Relaxed surfaces of PbClVO3 (Pca21)

Miller indices refer to the conventional cell with roughly a = 5.7 Å, b = 12.4 Å, c = 5.1 Å. A slab's termination, or an adsorbate's site, needn't be the most stable one. Unless it was free, the lattice is the bulk crystal's, which may come from another functional.

A (010) slab (4 Cl, 12 O, 4 Pb and 4 V atoms), relaxed in r2SCAN+rVV10:
24
Lattice="5.1196 0 0 0 5.6891 0 0 0 24.7299" pbc="T T F"
Cl 1.264 0.1 7.24
Cl 3.824 2.745 7.24
Pb 3.893 0.007 8.63
Pb 1.333 2.837 8.63
O 4.544 3.696 10.182
O 1.984 4.838 10.182
O 0.163 1.101 10.27
O 2.723 1.744 10.27
V 1.551 0.351 11.197
V 4.111 2.494 11.197
O 3.184 0.45 12.305
O 0.624 2.394 12.305
O 3.184 3.295 12.425
O 0.624 5.239 12.425
V 1.551 3.195 13.533
V 4.111 5.338 13.533
O 4.544 0.852 14.548
O 1.984 1.993 14.548
O 0.163 3.946 14.46
O 2.723 4.588 14.46
Pb 3.893 2.852 16.099
Pb 1.333 5.682 16.099
Cl 1.264 2.944 17.49
Cl 3.824 5.589 17.49

A (010) slab (8 Cl, 24 O, 8 Pb and 8 V atoms), relaxed in r2SCAN+rVV10 with the first 28 atoms held:
48
Lattice="5.1196 0 0 0 5.6891 0 0 0 37.167" pbc="T T F"
O 3.182 0.45 12.304
O 0.622 2.394 12.304
O 3.182 3.295 12.426
O 0.622 5.239 12.426
V 1.548 3.197 13.533
V 4.107 5.337 13.533
O 4.541 0.851 14.545
O 1.981 1.993 14.545
O 0.162 3.947 14.461
O 2.721 4.587 14.461
Pb 1.331 0 16.099
Pb 3.891 2.845 16.099
Cl 1.276 2.97 17.45
Cl 3.836 5.564 17.45
Cl 1.276 0.126 19.717
Cl 3.836 2.719 19.717
Pb 3.891 0 21.068
Pb 1.331 2.844 21.068
O 4.541 3.696 22.622
O 1.981 4.838 22.622
O 0.162 1.102 22.706
O 2.721 1.743 22.706
V 1.548 0.352 23.634
V 4.107 2.492 23.634
O 3.182 0.45 24.741
O 0.622 2.394 24.741
O 3.182 3.295 24.863
O 0.622 5.239 24.863
Cl 1.264 0.102 7.238
Cl 3.823 2.742 7.238
Pb 3.894 0.008 8.63
Pb 1.334 2.837 8.63
O 4.541 3.696 10.182
O 1.981 4.838 10.182
O 0.159 1.1 10.27
O 2.719 1.744 10.27
V 1.548 0.351 11.197
V 4.108 2.494 11.197
V 1.548 3.195 25.97
V 4.108 5.338 25.97
O 0.159 3.945 26.897
O 2.719 4.589 26.897
O 4.541 0.851 26.985
O 1.981 1.993 26.985
Pb 3.894 2.852 28.537
Pb 1.334 5.681 28.537
Cl 1.264 2.947 29.929
Cl 3.823 5.587 29.929
